Relaxed crystal structures

LiSnCl3 (R3c), relaxed in HSEsol:
{"group": "R3c", "cell": {"a": 6.883, "c": 17.911}, "sites": [["Li", "6a", 0, 0, 0], ["Sn", "6a", 0, 0, 0.1918], ["Cl", "18b", 0.0135, 0.4339, 0.2641]]}

WCl4 (C2/m), relaxed in HSEsol:
{"group": "I2/m", "cell": {"a": 9.428, "b": 6.38, "c": 8.372, "beta": 92.19}, "sites": [["W", "4g", 0, 0.2035, 0], ["Cl", "4i", 0.206, 0, 0.0242], ["Cl", "4i", 0.1709, 0.5, 0.0202], ["Cl", "8j", -0.016, 0.238, 0.2686]]}

WICl3 (Immm), relaxed in HSEsol:
{"group": "Immm", "cell": {"a": 6.575, "b": 8.16, "c": 10.304}, "sites": [["W", "4e", 0.2029, 0, 0], ["I", "4i", 0, 0, 0.2232], ["Cl", "4j", 0.5, 0, 0.1528], ["Cl", "8n", 0.2369, 0.2782, 0]]}

MoBrCl3 (Immm), relaxed in HSEsol:
{"group": "Immm", "cell": {"a": 6.66, "b": 8.32, "c": 9.498}, "sites": [["Mo", "4e", 0.2182, 0, 0], ["Br", "4i", 0, 0, 0.2123], ["Cl", "4j", 0.5, 0, 0.168], ["Cl", "8n", 0.2379, 0.2723, 0]]}

NaAgCl3 (Cc), relaxed in HSEsol:
{"group": "Cc", "cell": {"a": 11.966, "b": 6.694, "c": 7.652, "beta": 128.3}, "sites": [["Na", "4a", 0, 0.2401, 0], ["Ag", "4a", 0.1967, 0.2505, 0.593], ["Cl", "4a", 0.1349, 0.0354, 0.8639], ["Cl", "4a", 0.2483, 0.4539, 0.3037], ["Cl", "4a", 0.4465, 0.1344, 0.8285]]}

WICl3 (Cmmm), relaxed in HSEsol:
{"group": "Cmmm", "cell": {"a": 10.358, "b": 8.223, "c": 6.567}, "sites": [["W", "4k", 0, 0, 0.2028], ["I", "4g", 0.2223, 0, 0], ["Cl", "4h", 0.1521, 0, 0.5], ["Cl", "8n", 0, 0.2759, 0.2394]]}

WICl3 (C2/m), relaxed in HSEsol:
{"group": "I2/m", "cell": {"a": 6.515, "b": 10.013, "c": 8.786, "beta": 86.33}, "sites": [["W", "4i", 0.2035, 0, 0.0031], ["Cl", "4g", 0, 0.1927, 0], ["Cl", "4h", 0.5, 0.1594, 0], ["I", "4i", 0.2101, 0, 0.3009], ["Cl", "4i", 0.267, 0, -0.2539]]}
